Relaxed crystal structures

La4Cu3MoO12 (P63/mmc), relaxed in r2SCAN+U:
{"group": "P6_3/mmc", "cell": {"a": 7.94, "c": 10.984}, "sites": [["La", "2a", 0, 0, 0], ["La", "6g", 0.5, 0, 0], ["Cu", "6h", 0.8563, 0.7126, 0.25], ["Mo", "2c", "1/3", "2/3", 0.25], ["O", "2b", 0, 0, 0.25], ["O", "4f", "1/3", "2/3", 0.0762], ["O", "6h", 0.4648, 0.9296, 0.25], ["O", "12k", 0.1681, 0.3362, 0.585]]}

La2CuFeO5 (P-6m2), relaxed in r2SCAN+U:
{"group": "P-6m2", "cell": {"a": 3.824, "c": 11.385}, "sites": [["La", "2g", 0, 0, 0.25], ["Cu", "1f", "2/3", "1/3", 0.5], ["Fe", "1c", "1/3", "2/3", 0], ["O", "1a", 0, 0, 0], ["O", "2h", "1/3", "2/3", 0.1634], ["O", "2i", "2/3", "1/3", 0.3408]]}

La2CuMnO5 (P-6m2), relaxed in r2SCAN+U:
{"group": "P-6m2", "cell": {"a": 3.832, "c": 11.333}, "sites": [["La", "2g", 0, 0, 0.2492], ["Cu", "1f", "2/3", "1/3", 0.5], ["Mn", "1c", "1/3", "2/3", 0], ["O", "1a", 0, 0, 0], ["O", "2h", "1/3", "2/3", 0.1627], ["O", "2i", "2/3", "1/3", 0.3401]]}

Cu3Co4O7 (R3m), relaxed in r2SCAN+U:
{"group": "R3m", "cell": {"a": 2.876, "c": 59.274}, "sites": [["Cu", "3a", 0, 0, 0], ["Cu", "3a", 0, 0, 0.4769], ["Cu", "3a", 0, 0, 0.2384], ["Co", "3a", 0, 0, 0.3808], ["Co", "3a", 0, 0, 0.7634], ["Co", "3a", 0, 0, 0.8577], ["Co", "3a", 0, 0, 0.6192], ["O", "3a", 0, 0, 0.0313], ["O", "3a", 0, 0, 0.7305], ["O", "3a", 0, 0, 0.4455], ["O", "3a", 0, 0, 0.5082], ["O", "3a", 0, 0, 0.2072], ["O", "3a", 0, 0, 0.2697], ["O", "3a", 0, 0, 0.9688]]}

La3Cu3MnO7 (R3m), relaxed in r2SCAN+U:
{"group": "R3m", "cell": {"a": 3.804, "c": 58.105}, "sites": [["Cu", "3a", 0, 0, 0], ["O", "3a", 0, 0, 0.0311], ["La", "3a", 0, 0, 0.3828], ["O", "3a", 0, 0, 0.7338], ["Mn", "3a", 0, 0, 0.7679], ["O", "3a", 0, 0, 0.4385], ["Cu", "3a", 0, 0, 0.4698], ["O", "3a", 0, 0, 0.501], ["La", "3a", 0, 0, 0.8526], ["O", "3a", 0, 0, 0.2036], ["Cu", "3a", 0, 0, 0.2349], ["O", "3a", 0, 0, 0.266], ["La", "3a", 0, 0, 0.6177], ["O", "3a", 0, 0, 0.9687]]}

La8Cu8MnO17 (P3m1), relaxed in r2SCAN+U:
{"group": "P3m1", "cell": {"a": 3.828, "c": 47.739}, "sites": [["La", "1b", "1/3", "2/3", 0.0598], ["La", "1c", "2/3", "1/3", 0.2252], ["La", "1b", "1/3", "2/3", 0.3445], ["La", "1a", 0, 0, 0.4637], ["La", "1c", "2/3", "1/3", 0.5829], ["La", "1b", "1/3", "2/3", 0.7022], ["La", "1a", 0, 0, 0.8214], ["La", "1c", "2/3", "1/3", 0.9406], ["Cu", "1a", 0, 0, 0.0001], ["Cu", "1b", "1/3", "2/3", 0.1655], ["Cu", "1a", 0, 0, 0.2847], ["Cu", "1c", "2/3", "1/3", 0.404], ["Cu", "1b", "1/3", "2/3", 0.5232], ["Cu", "1a", 0, 0, 0.6424], ["Cu", "1c", "2/3", "1/3", 0.7616], ["Cu", "1b", "1/3", "2/3", 0.8809], ["Mn", "1c", "2/3", "1/3", 0.1226], ["O", "1a", 0, 0, 0.038], ["O", "1c", "2/3", "1/3", 0.0813], ["O", "1b", "1/3", "2/3", 0.1275], ["O", "1b", "1/3", "2/3", 0.2034], ["O", "1a", 0, 0, 0.2468], ["O", "1a", 0, 0, 0.3227], ["O", "1c", "2/3", "1/3", 0.366], ["O", "1c", "2/3", "1/3", 0.4419], ["O", "1b", "1/3", "2/3", 0.4852], ["O", "1b", "1/3", "2/3", 0.5611], ["O", "1a", 0, 0, 0.6044], ["O", "1a", 0, 0, 0.6803], ["O", "1c", "2/3", "1/3", 0.7237], ["O", "1c", "2/3", "1/3", 0.7996], ["O", "1b", "1/3", "2/3", 0.8429], ["O", "1b", "1/3", "2/3", 0.9188], ["O", "1a", 0, 0, 0.9621]]}

Cu3Co4O7 (R3m), relaxed in HSE06:
{"group": "R3m", "cell": {"a": 2.881, "c": 58.881}, "sites": [["Cu", "3a", 0, 0, 0], ["Cu", "3a", 0, 0, 0.4769], ["Cu", "3a", 0, 0, 0.2385], ["Co", "3a", 0, 0, 0.3808], ["Co", "3a", 0, 0, 0.7634], ["Co", "3a", 0, 0, 0.8577], ["Co", "3a", 0, 0, 0.6192], ["O", "3a", 0, 0, 0.0314], ["O", "3a", 0, 0, 0.7303], ["O", "3a", 0, 0, 0.4455], ["O", "3a", 0, 0, 0.5083], ["O", "3a", 0, 0, 0.2071], ["O", "3a", 0, 0, 0.2699], ["O", "3a", 0, 0, 0.9686]]}

Cu3Co4O7 (R3m), relaxed in r2SCAN:
{"group": "R3m", "cell": {"a": 2.866, "c": 58.884}, "sites": [["Cu", "3a", 0, 0, 0], ["Cu", "3a", 0, 0, 0.4767], ["Cu", "3a", 0, 0, 0.2383], ["Co", "3a", 0, 0, 0.3808], ["Co", "3a", 0, 0, 0.7631], ["Co", "3a", 0, 0, 0.8575], ["Co", "3a", 0, 0, 0.6192], ["O", "3a", 0, 0, 0.0312], ["O", "3a", 0, 0, 0.7306], ["O", "3a", 0, 0, 0.4453], ["O", "3a", 0, 0, 0.5079], ["O", "3a", 0, 0, 0.2072], ["O", "3a", 0, 0, 0.2695], ["O", "3a", 0, 0, 0.9688]]}
